Relaxed crystal structures

Ba2WS5 (I4/mcm), relaxed in r2SCAN:
{"group": "I4/mcm", "cell": {"a": 11.586, "c": 5.856}, "sites": [["Ba", "8h", 0.1598, 0.6598, 0], ["W", "4a", 0, 0, 0.25], ["S", "4b", 0, 0.5, 0.25], ["S", "16k", 0.0636, 0.1668, 0]]}

Ba2WS5 (P21/c), relaxed in r2SCAN:
{"group": "P2_1/c", "cell": {"a": 12.033, "b": 9.517, "c": 9.425, "beta": 110.84}, "sites": [["Ba", "4e", 0.1147, 0.1694, 0.4115], ["Ba", "4e", 0.5308, 0.6179, 0.2171], ["W", "4e", 0.2016, 0.5817, 0.452], ["S", "4e", 0.1813, 0.449, 0.6325], ["S", "4e", 0.1304, 0.4663, 0.2366], ["S", "4e", 0.3903, 0.6202, 0.5012], ["S", "4e", 0.1066, 0.7802, 0.4315], ["S", "4e", 0.3763, 0.364, 0.0484]]}

Ba2WS5 (P21/c), relaxed in r2SCAN:
{"group": "P2_1/c", "cell": {"a": 8.403, "b": 13.524, "c": 8.617, "beta": 100.7}, "sites": [["Ba", "4e", 0.2266, 0.0873, 0.0445], ["Ba", "4e", 0.8332, 0.1704, 0.3635], ["W", "4e", 0.3098, 0.1132, 0.5971], ["S", "4e", 0.1288, 0.1974, 0.6966], ["S", "4e", 0.486, 0.2155, 0.527], ["S", "4e", 0.1767, 0.0269, 0.3975], ["S", "4e", 0.4273, 0.0086, 0.776], ["S", "4e", 0.8648, 0.127, 0.0203]]}

Ba2WS5 (P212121), relaxed in r2SCAN:
{"group": "P2_12_12_1", "cell": {"a": 9.224, "b": 6.794, "c": 13.447}, "sites": [["Ba", "4a", 0.2385, 0.2572, 0.6572], ["Ba", "4a", 0.4573, 0.2494, 0.9447], ["W", "4a", 0.2264, 0.2248, 0.317], ["S", "4a", 0.3822, 0.0008, 0.3599], ["S", "4a", 0.3337, 0.5132, 0.3589], ["S", "4a", 0.2758, 0.2602, 0.1445], ["S", "4a", 0.0672, 0.2445, 0.4542], ["S", "4a", 0.0285, 0.0276, 0.2547]]}

Ba2WS5 (Pnma), relaxed in r2SCAN:
{"group": "Pnma", "cell": {"a": 12.953, "b": 10.095, "c": 6.703}, "sites": [["Ba", "8d", 0.1307, 0.0034, 0.6937], ["W", "4c", 0.1459, 0.25, 0.2487], ["S", "4c", 0.2778, 0.25, 0.4534], ["S", "4c", 0.2248, 0.25, 0.9407], ["S", "4c", 0.0037, 0.25, 0.4673], ["S", "8d", 0.1107, 0.025, 0.1966]]}

Ba2WS5 (I4mm), relaxed in r2SCAN:
{"group": "I4mm", "cell": {"a": 7.181, "c": 8.588}, "sites": [["Ba", "4b", 0, 0.5, 0], ["W", "2a", 0, 0, 0.1955], ["S", "2a", 0, 0, 0.9472], ["S", "8c", 0.2252, 0.2252, 0.2591]]}

Ba2WS5 (C2/m), relaxed in r2SCAN:
{"group": "C2/m", "cell": {"a": 16.254, "b": 7.12, "c": 8.759, "beta": 117.85}, "sites": [["Ba", "4i", 0.6426, 0, 0.8709], ["Ba", "4i", 0.1584, 0, 0.4967], ["W", "4i", 0.0946, 0, 0.0328], ["S", "4i", 0.1012, 0, 0.7911], ["S", "8j", 0.2119, 0.2192, 0.2227], ["S", "4g", 0, 0.2546, 0], ["S", "4h", 0, 0.3517, 0.5]]}

Ba2WS5 (Cmcm), relaxed in r2SCAN:
{"group": "Cmcm", "cell": {"a": 10.225, "b": 8.757, "c": 9.826}, "sites": [["Ba", "8e", 0.2372, 0, 0], ["W", "4c", 0, 0.2138, 0.25], ["S", "4c", 0, 0.966, 0.25], ["S", "8f", 0, 0.2868, 0.0236], ["S", "8g", 0.2279, 0.2624, 0.25]]}

Ba2WS5 (Pnma), relaxed in r2SCAN+rVV10:
{"group": "Pnma", "cell": {"a": 12.841, "b": 10.004, "c": 6.651}, "sites": [["Ba", "8d", 0.1314, 0.0033, 0.693], ["W", "4c", 0.1454, 0.25, 0.2485], ["S", "4c", 0.2782, 0.25, 0.4552], ["S", "4c", 0.2272, 0.25, 0.94], ["S", "4c", 0.0028, 0.25, 0.4703], ["S", "8d", 0.11, 0.0235, 0.1945]]}

Ba2WS5 (P21/c), relaxed in r2SCAN+rVV10:
{"group": "P2_1/c", "cell": {"a": 8.246, "b": 13.502, "c": 8.498, "beta": 101.49}, "sites": [["Ba", "4e", 0.2262, 0.0908, 0.0434], ["Ba", "4e", 0.8251, 0.1712, 0.3563], ["W", "4e", 0.3072, 0.1132, 0.5936], ["S", "4e", 0.1214, 0.1975, 0.6912], ["S", "4e", 0.4863, 0.2159, 0.5224], ["S", "4e", 0.1723, 0.0242, 0.3929], ["S", "4e", 0.4303, 0.0111, 0.7786], ["S", "4e", 0.8568, 0.1254, 0.0111]]}

Ba2WS5 (Pnma), relaxed in r2SCAN+rVV10:
{"group": "Pnma", "cell": {"a": 11.886, "b": 6.8, "c": 20.592}, "sites": [["Ba", "4c", 0.0141, 0.25, 0.2254], ["Ba", "4c", 0.2437, 0.25, 0.6964], ["Ba", "4c", 0.3826, 0.25, 0.4696], ["Ba", "4c", 0.3934, 0.25, 0.8994], ["W", "4c", 0.0763, 0.25, 0.876], ["W", "4c", 0.3993, 0.25, 0.0968], ["S", "4c", 0.079, 0.25, 0.3773], ["S", "4c", 0.1456, 0.25, 0.9754], ["S", "4c", 0.2951, 0.25, 0.1847], ["S", "4c", 0.4827, 0.25, 0.7631], ["S", "8d", 0.0695, 0.5168, 0.1076], ["S", "8d", 0.1352, 0.0155, 0.5407], ["S", "8d", 0.1895, 0.0052, 0.8311]]}
